Relaxed structures from a DFT study of 1,3-dimethylimidazol-2-ylidene adsorbed on Si(100)-(2×1), with one H on each dimer atom

They can include metastable forms and reference structures, such as a clean host or a free molecule. Learned potentials proposed many of the starting structures, and made any amorphous part.

A slab (C5H32N2Si56), relaxed in r2SCAN+rVV10 with the first 32 atoms held:
95
Lattice="10.8715 0 0 0 10.8715 0 0 0 31" pbc="T T F"
H 0.806 0.806 5.006
H 6.239 0.804 5
H 1.912 1.912 5.006
H 7.35 1.914 5
H 3.524 3.524 5.006
H 8.957 3.522 5
H 4.63 4.63 5.006
H 10.068 4.632 5
H 0.804 6.239 5
H 6.242 6.242 5.006
H 7.348 7.348 5.006
H 1.914 7.35 5
H 3.522 8.957 5
H 8.959 8.959 5.006
H 4.632 10.068 5
H 10.066 10.066 5.006
Si 0 0 5.928
Si 5.436 0 5.928
Si 2.718 2.718 5.928
Si 8.154 2.718 5.928
Si 0 5.436 5.928
Si 5.436 5.436 5.928
Si 2.718 8.154 5.928
Si 8.154 8.154 5.928
Si 4.077 1.359 7.287
Si 9.513 1.359 7.287
Si 1.359 4.077 7.287
Si 6.795 4.077 7.287
Si 4.077 6.795 7.287
Si 9.513 6.795 7.287
Si 1.359 9.513 7.287
Si 6.795 9.513 7.287
Si 8.129 0.029 8.642
Si 5.458 2.701 8.646
Si 10.842 2.743 8.641
Si 8.17 5.413 8.646
Si 2.701 5.459 8.646
Si 0.029 8.13 8.642
Si 5.413 8.171 8.646
Si 2.742 10.843 8.641
Si 1.355 1.355 9.903
Si 4.084 4.085 9.931
Si 6.786 6.787 9.931
Si 9.516 9.516 9.904
Si 6.795 1.367 10.085
Si 9.504 4.077 10.084
Si 1.367 6.795 10.085
Si 4.077 9.505 10.084
Si -0.001 0.001 11.226
Si 2.711 2.711 11.212
Si 8.159 8.159 11.213
Si 5.434 5.437 11.28
Si 5.435 0 11.47
Si 8.144 2.727 11.501
Si 10.87 5.436 11.469
Si 2.726 8.146 11.5
Si 9.588 1.283 12.721
Si 3.998 1.435 12.699
Si 1.435 3.998 12.696
Si 9.435 6.872 12.701
Si 6.872 9.436 12.699
Si 1.281 9.59 12.72
Si 6.718 4.152 12.784
Si 4.15 6.721 12.786
Si 2.213 0.512 13.927
Si 0.511 2.216 13.926
Si 10.36 8.658 13.927
Si 8.656 10.361 13.926
Si 4.897 3.207 13.96
Si 3.202 4.9 13.961
Si 7.663 5.972 13.962
Si 5.97 7.668 13.964
H 2.596 0.139 15.324
H 0.139 2.6 15.323
H 5.2 2.727 15.336
H 2.709 5.197 15.333
H 8.142 5.666 15.339
H 5.669 8.158 15.336
H 10.733 8.276 15.325
H 8.274 10.733 15.324
H 3.622 7.256 15.958
H 7.15 3.727 16.088
C 5.361 5.487 16.652
C 3.609 7.219 17.041
C 7.073 3.751 17.17
H 2.605 6.952 17.377
H 3.873 8.202 17.435
H 6.793 2.76 17.53
N 6.066 4.725 17.538
N 4.567 6.226 17.482
H 8.041 4.029 17.591
C 4.771 5.935 18.818
C 5.726 4.978 18.854
H 4.23 6.424 19.61
H 6.183 4.467 19.684

A slab (C5H32N2Si56), relaxed in r2SCAN+rVV10 with the first 32 atoms held:
95
Lattice="10.8715 0 0 0 10.8715 0 0 0 31" pbc="T T F"
H 0.806 0.806 5.006
H 6.239 0.804 5
H 1.912 1.912 5.006
H 7.35 1.914 5
H 3.524 3.524 5.006
H 8.957 3.522 5
H 4.63 4.63 5.006
H 10.068 4.632 5
H 0.804 6.239 5
H 6.242 6.242 5.006
H 7.348 7.348 5.006
H 1.914 7.35 5
H 3.522 8.957 5
H 8.959 8.959 5.006
H 4.632 10.068 5
H 10.066 10.066 5.006
Si 0 0 5.928
Si 5.436 0 5.928
Si 2.718 2.718 5.928
Si 8.154 2.718 5.928
Si 0 5.436 5.928
Si 5.436 5.436 5.928
Si 2.718 8.154 5.928
Si 8.154 8.154 5.928
Si 4.077 1.359 7.287
Si 9.513 1.359 7.287
Si 1.359 4.077 7.287
Si 6.795 4.077 7.287
Si 4.077 6.795 7.287
Si 9.513 6.795 7.287
Si 1.359 9.513 7.287
Si 6.795 9.513 7.287
Si 8.13 0.023 8.644
Si 5.457 2.695 8.644
Si 10.849 2.742 8.645
Si 8.18 5.412 8.643
Si 2.695 5.458 8.644
Si 0.024 8.127 8.642
Si 5.413 8.178 8.644
Si 2.742 10.851 8.644
Si 1.362 1.363 9.921
Si 4.074 4.076 9.92
Si 6.798 6.794 9.915
Si 9.513 9.508 9.913
Si 6.792 1.36 10.083
Si 9.515 4.079 10.086
Si 1.358 6.793 10.086
Si 4.077 9.515 10.084
Si 2.714 2.725 11.245
Si 5.44 5.434 11.227
Si 8.154 8.154 11.234
Si 0.001 10.866 11.222
Si 5.433 0.004 11.487
Si 8.152 2.718 11.48
Si 0.004 5.434 11.494
Si 2.72 8.153 11.481
Si 9.594 1.281 12.705
Si 4 1.441 12.733
Si 6.714 4.149 12.725
Si 4.155 6.713 12.713
Si 9.436 6.871 12.73
Si 6.871 9.439 12.725
Si 1.285 9.591 12.72
Si 1.438 4.007 12.751
Si 2.205 0.51 13.943
Si 0.495 2.205 13.945
Si 7.638 5.944 13.939
Si 5.937 7.648 13.936
Si 10.363 8.669 13.939
Si 8.662 10.374 13.936
Si 4.926 3.23 13.955
Si 3.235 4.941 13.96
H 2.585 0.115 15.332
H 0.044 2.533 15.322
H 5.317 2.849 15.345
H 2.9 5.348 15.349
H 8.006 5.566 15.338
H 5.559 8.02 15.333
H 10.74 8.304 15.339
H 8.293 10.757 15.333
H 10.717 5.427 15.6
C 0.162 5.531 16.643
H 1.096 6.084 16.675
N 0.375 4.235 17.249
H 10.263 6.078 17.187
C 1.599 3.633 17.31
H 3.223 1.743 17.742
C 10.226 3.437 17.728
H 9.194 3.748 17.743
H 1.993 0.459 17.762
N 1.287 2.427 17.865
C 10.81 2.283 18.128
C 2.281 1.423 18.181
H 10.388 1.396 18.571
H 2.399 1.324 19.261

A slab (C5H32N2Si56), relaxed in r2SCAN+rVV10 with the first 32 atoms held:
95
Lattice="10.8715 0 0 0 10.8715 0 0 0 31" pbc="T T F"
H 0.806 0.806 5.006
H 6.239 0.804 5
H 1.912 1.912 5.006
H 7.35 1.914 5
H 3.524 3.524 5.006
H 8.957 3.522 5
H 4.63 4.63 5.006
H 10.068 4.632 5
H 0.804 6.239 5
H 6.242 6.242 5.006
H 7.348 7.348 5.006
H 1.914 7.35 5
H 3.522 8.957 5
H 8.959 8.959 5.006
H 4.632 10.068 5
H 10.066 10.066 5.006
Si 0 0 5.928
Si 5.436 0 5.928
Si 2.718 2.718 5.928
Si 8.154 2.718 5.928
Si 0 5.436 5.928
Si 5.436 5.436 5.928
Si 2.718 8.154 5.928
Si 8.154 8.154 5.928
Si 4.077 1.359 7.287
Si 9.513 1.359 7.287
Si 1.359 4.077 7.287
Si 6.795 4.077 7.287
Si 4.077 6.795 7.287
Si 9.513 6.795 7.287
Si 1.359 9.513 7.287
Si 6.795 9.513 7.287
Si 8.133 0.023 8.643
Si 5.458 2.697 8.643
Si 10.85 2.743 8.644
Si 8.178 5.414 8.644
Si 2.693 5.459 8.645
Si 0.023 8.129 8.645
Si 5.412 8.175 8.643
Si 2.739 10.848 8.643
Si 1.36 1.36 9.918
Si 4.073 4.075 9.919
Si 6.795 6.795 9.918
Si 9.511 9.51 9.919
Si 6.799 1.364 10.078
Si 9.524 4.088 10.085
Si 1.352 6.788 10.089
Si 4.067 9.503 10.08
Si -0.001 -0.001 11.231
Si 2.709 2.724 11.239
Si 5.434 5.436 11.231
Si 8.159 8.146 11.238
Si 8.165 2.729 11.472
Si 0.003 5.439 11.513
Si 2.707 8.143 11.491
Si 5.431 10.868 11.458
Si 9.593 1.297 12.714
Si 4.007 1.423 12.701
Si 6.732 4.157 12.715
Si 4.144 6.704 12.732
Si 6.857 9.444 12.7
Si 1.268 9.58 12.732
Si 1.44 4.003 12.758
Si 9.437 6.877 12.755
Si 2.226 0.493 13.925
Si 0.527 2.19 13.943
Si 4.96 3.194 13.915
Si 7.625 5.964 13.941
Si 5.927 7.662 13.925
Si 8.629 10.396 13.915
Si 3.262 4.885 13.954
Si 10.319 8.698 13.951
H 2.054 7.481 15.236
H 2.609 0.123 15.324
H 5.34 2.812 15.31
H 5.557 8.045 15.323
H 8.247 10.776 15.31
H 0.182 2.508 15.356
H 2.963 5.189 15.377
H 7.945 5.62 15.354
H 10.62 8.399 15.375
H 9.468 4.023 16.034
C 0.388 5.826 16.264
C 2.141 7.594 16.314
H 3.164 7.356 16.613
H 1.916 8.628 16.582
N 1.202 6.689 16.943
C 9.595 4.181 17.099
N 10.591 5.214 17.285
H 8.641 4.488 17.533
H 9.919 3.249 17.565
C 1.044 6.615 18.314
C 0.098 5.674 18.533
H 1.604 7.226 19.001
H 10.543 5.301 19.448

A slab (C5H32N2Si56), relaxed in r2SCAN+rVV10 with the first 32 atoms held:
95
Lattice="10.8715 0 0 0 10.8715 0 0 0 31" pbc="T T F"
H 0.806 0.806 5.006
H 6.239 0.804 5
H 1.912 1.912 5.006
H 7.35 1.914 5
H 3.524 3.524 5.006
H 8.957 3.522 5
H 4.63 4.63 5.006
H 10.068 4.632 5
H 0.804 6.239 5
H 6.242 6.242 5.006
H 7.348 7.348 5.006
H 1.914 7.35 5
H 3.522 8.957 5
H 8.959 8.959 5.006
H 4.632 10.068 5
H 10.066 10.066 5.006
Si 0 0 5.928
Si 5.436 0 5.928
Si 2.718 2.718 5.928
Si 8.154 2.718 5.928
Si 0 5.436 5.928
Si 5.436 5.436 5.928
Si 2.718 8.154 5.928
Si 8.154 8.154 5.928
Si 4.077 1.359 7.287
Si 9.513 1.359 7.287
Si 1.359 4.077 7.287
Si 6.795 4.077 7.287
Si 4.077 6.795 7.287
Si 9.513 6.795 7.287
Si 1.359 9.513 7.287
Si 6.795 9.513 7.287
Si 8.13 0.023 8.645
Si 5.458 2.695 8.643
Si 10.85 2.741 8.644
Si 8.179 5.413 8.642
Si 2.694 5.459 8.645
Si 0.024 8.129 8.643
Si 5.413 8.178 8.644
Si 2.742 10.849 8.643
Si 1.361 1.358 9.918
Si 4.076 4.076 9.918
Si 6.798 6.796 9.914
Si 9.513 9.509 9.917
Si 6.792 1.358 10.084
Si 9.514 4.078 10.083
Si 1.359 6.796 10.086
Si 4.077 9.514 10.085
Si 2.716 2.718 11.237
Si 5.439 5.438 11.225
Si 8.154 8.153 11.236
Si 0.003 10.866 11.23
Si 5.434 0.001 11.491
Si 8.153 2.718 11.479
Si 0 5.436 11.487
Si 2.719 8.156 11.486
Si 9.586 1.277 12.712
Si 3.998 1.439 12.734
Si 1.437 4.005 12.73
Si 6.718 4.154 12.718
Si 4.154 6.713 12.715
Si 9.438 6.873 12.73
Si 6.87 9.434 12.73
Si 1.284 9.591 12.731
Si 0.497 2.21 13.931
Si 4.929 3.235 13.943
Si 3.226 4.937 13.947
Si 7.643 5.943 13.94
Si 5.936 7.643 13.945
Si 8.662 10.364 13.942
Si 2.206 0.512 13.953
Si 10.367 8.661 13.951
H 0.074 2.579 15.314
H 5.335 2.855 15.329
H 2.855 5.376 15.32
H 8.018 5.56 15.338
H 5.558 8.014 15.341
H 10.743 8.284 15.345
H 8.287 10.752 15.335
H 2.576 0.14 15.351
H 10.827 5.064 16.205
H 5.623 5.149 17.113
H 1.365 2.634 17.33
C 0.203 5.18 17.264
C 2.019 3.478 17.471
N 1.571 4.785 17.516
H 0.103 6.225 17.543
H 4.094 2.75 17.723
C 3.359 3.535 17.665
C 2.575 5.687 17.722
N 3.666 4.873 17.816
H 10.387 4.572 17.855
C 5.011 5.377 17.99
H 4.945 6.454 18.114
H 5.478 4.934 18.871

A slab (C5H32N2Si56), relaxed in r2SCAN+rVV10 with the first 32 atoms held:
95
Lattice="10.8715 0 0 0 10.8715 0 0 0 31" pbc="T T F"
H 0.806 0.806 5.006
H 6.239 0.804 5
H 1.912 1.912 5.006
H 7.35 1.914 5
H 3.524 3.524 5.006
H 8.957 3.522 5
H 4.63 4.63 5.006
H 10.068 4.632 5
H 0.804 6.239 5
H 6.242 6.242 5.006
H 7.348 7.348 5.006
H 1.914 7.35 5
H 3.522 8.957 5
H 8.959 8.959 5.006
H 4.632 10.068 5
H 10.066 10.066 5.006
Si 0 0 5.928
Si 5.436 0 5.928
Si 2.718 2.718 5.928
Si 8.154 2.718 5.928
Si 0 5.436 5.928
Si 5.436 5.436 5.928
Si 2.718 8.154 5.928
Si 8.154 8.154 5.928
Si 4.077 1.359 7.287
Si 9.513 1.359 7.287
Si 1.359 4.077 7.287
Si 6.795 4.077 7.287
Si 4.077 6.795 7.287
Si 9.513 6.795 7.287
Si 1.359 9.513 7.287
Si 6.795 9.513 7.287
Si 8.143 0.017 8.636
Si 5.43 2.71 8.63
Si 10.856 2.739 8.647
Si 8.193 5.406 8.638
Si 5.408 8.182 8.637
Si 2.732 10.864 8.646
Si 2.692 5.454 8.653
Si 0.029 8.122 8.661
Si 1.372 1.384 9.947
Si 4.059 4.073 9.947
Si 6.805 6.795 9.885
Si 9.543 9.535 9.936
Si 6.765 1.355 10.016
Si 9.521 4.066 10.089
Si 1.352 6.762 10.116
Si 4.06 9.516 10.07
Si 5.441 5.462 11.207
Si 8.171 8.144 11.201
Si 0.015 0.046 11.277
Si 2.728 2.707 11.314
Si 8.081 2.718 11.401
Si 5.454 10.869 11.439
Si 2.697 8.175 11.476
Si 0.026 5.359 11.552
Si 9.439 1.278 12.657
Si 4.077 1.41 12.735
Si 6.714 4.163 12.686
Si 4.186 6.784 12.676
Si 9.441 6.857 12.702
Si 6.874 9.425 12.672
Si 1.295 9.624 12.762
Si 1.516 3.968 12.892
H 10.215 2.17 13.552
Si 4.96 3.246 13.944
Si 3.333 5.01 13.918
Si 7.623 5.961 13.898
Si 5.95 7.678 13.905
Si 10.343 8.661 13.913
Si 8.617 10.346 13.91
Si 2.423 0.391 14.058
H 10.578 5.134 14.731
Si 1.683 2.504 14.794
H 3.056 10.589 15.239
H 5.388 2.897 15.332
H 3.035 5.438 15.32
H 7.957 5.583 15.308
H 5.579 8.056 15.303
H 10.683 8.273 15.323
H 8.216 10.719 15.304
H 0.271 10.725 15.706
C 10.747 5.019 15.803
C 0.162 2.556 15.893
H 0.936 5.176 16.009
N 10.365 3.695 16.24
H 10.147 5.753 16.334
N 10.455 1.575 16.643
C 0.053 0.21 16.712
H 10.147 10.46 17.148
C 9.385 3.42 17.165
H 0.966 0.148 17.307
C 9.445 2.093 17.423
H 8.729 4.185 17.539
H 8.853 1.472 18.072

A slab (C5H32N2Si56), relaxed in r2SCAN+rVV10 with the first 32 atoms held:
95
Lattice="10.8715 0 0 0 10.8715 0 0 0 31" pbc="T T F"
H 0.806 0.806 5.006
H 6.239 0.804 5
H 1.912 1.912 5.006
H 7.35 1.914 5
H 3.524 3.524 5.006
H 8.957 3.522 5
H 4.63 4.63 5.006
H 10.068 4.632 5
H 0.804 6.239 5
H 6.242 6.242 5.006
H 7.348 7.348 5.006
H 1.914 7.35 5
H 3.522 8.957 5
H 8.959 8.959 5.006
H 4.632 10.068 5
H 10.066 10.066 5.006
Si 0 0 5.928
Si 5.436 0 5.928
Si 2.718 2.718 5.928
Si 8.154 2.718 5.928
Si 0 5.436 5.928
Si 5.436 5.436 5.928
Si 2.718 8.154 5.928
Si 8.154 8.154 5.928
Si 4.077 1.359 7.287
Si 9.513 1.359 7.287
Si 1.359 4.077 7.287
Si 6.795 4.077 7.287
Si 4.077 6.795 7.287
Si 9.513 6.795 7.287
Si 1.359 9.513 7.287
Si 6.795 9.513 7.287
Si 8.129 0.023 8.646
Si 5.46 2.692 8.644
Si 10.853 2.733 8.641
Si 8.172 5.426 8.645
Si 2.693 5.459 8.643
Si 0.024 8.128 8.646
Si 5.427 8.172 8.644
Si 2.733 10.852 8.641
Si 1.348 1.348 9.935
Si 4.077 4.076 9.913
Si 9.508 9.507 9.919
Si 6.814 6.813 9.95
Si 6.795 1.357 10.088
Si 9.513 4.078 10.056
Si 1.358 6.793 10.088
Si 4.081 9.512 10.056
Si 2.717 2.716 11.233
Si 5.437 5.435 11.228
Si 8.179 8.178 11.29
Si 10.851 10.851 11.253
Si 8.162 2.736 11.463
Si 10.861 5.419 11.47
Si 2.739 8.161 11.461
Si 5.421 10.859 11.471
Si 9.592 1.306 12.71
Si 4.006 1.436 12.722
Si 1.437 4.004 12.722
Si 6.721 4.156 12.716
Si 4.157 6.72 12.716
Si 9.443 6.838 12.746
Si 6.841 9.441 12.748
Si 1.31 9.592 12.706
Si 2.218 0.511 13.943
Si 0.513 2.216 13.944
Si 4.933 3.228 13.936
Si 3.229 4.931 13.936
Si 7.635 5.928 13.969
Si 5.93 7.633 13.969
Si 10.864 8.191 14.041
Si 8.2 10.851 14.049
H 7.273 1.005 14.625
H 1.02 7.261 14.605
H 2.591 0.129 15.34
H 0.132 2.59 15.341
H 5.305 2.853 15.333
H 2.854 5.303 15.333
H 7.983 5.496 15.351
H 5.499 7.981 15.352
C 10.089 8.974 15.62
C 8.993 10.07 15.623
H 10.371 6.066 16.011
H 6.089 10.358 16.04
H 9.373 0.082 16.16
H 0.101 9.352 16.159
N 9.454 7.915 16.462
N 7.939 9.434 16.471
C 10.19 6.74 16.855
C 6.769 10.17 16.878
C 8.253 8.229 16.956
H 7.049 0.265 17.309
H 0.288 7.014 17.283
H 9.598 6.218 17.602
H 6.252 9.575 17.626
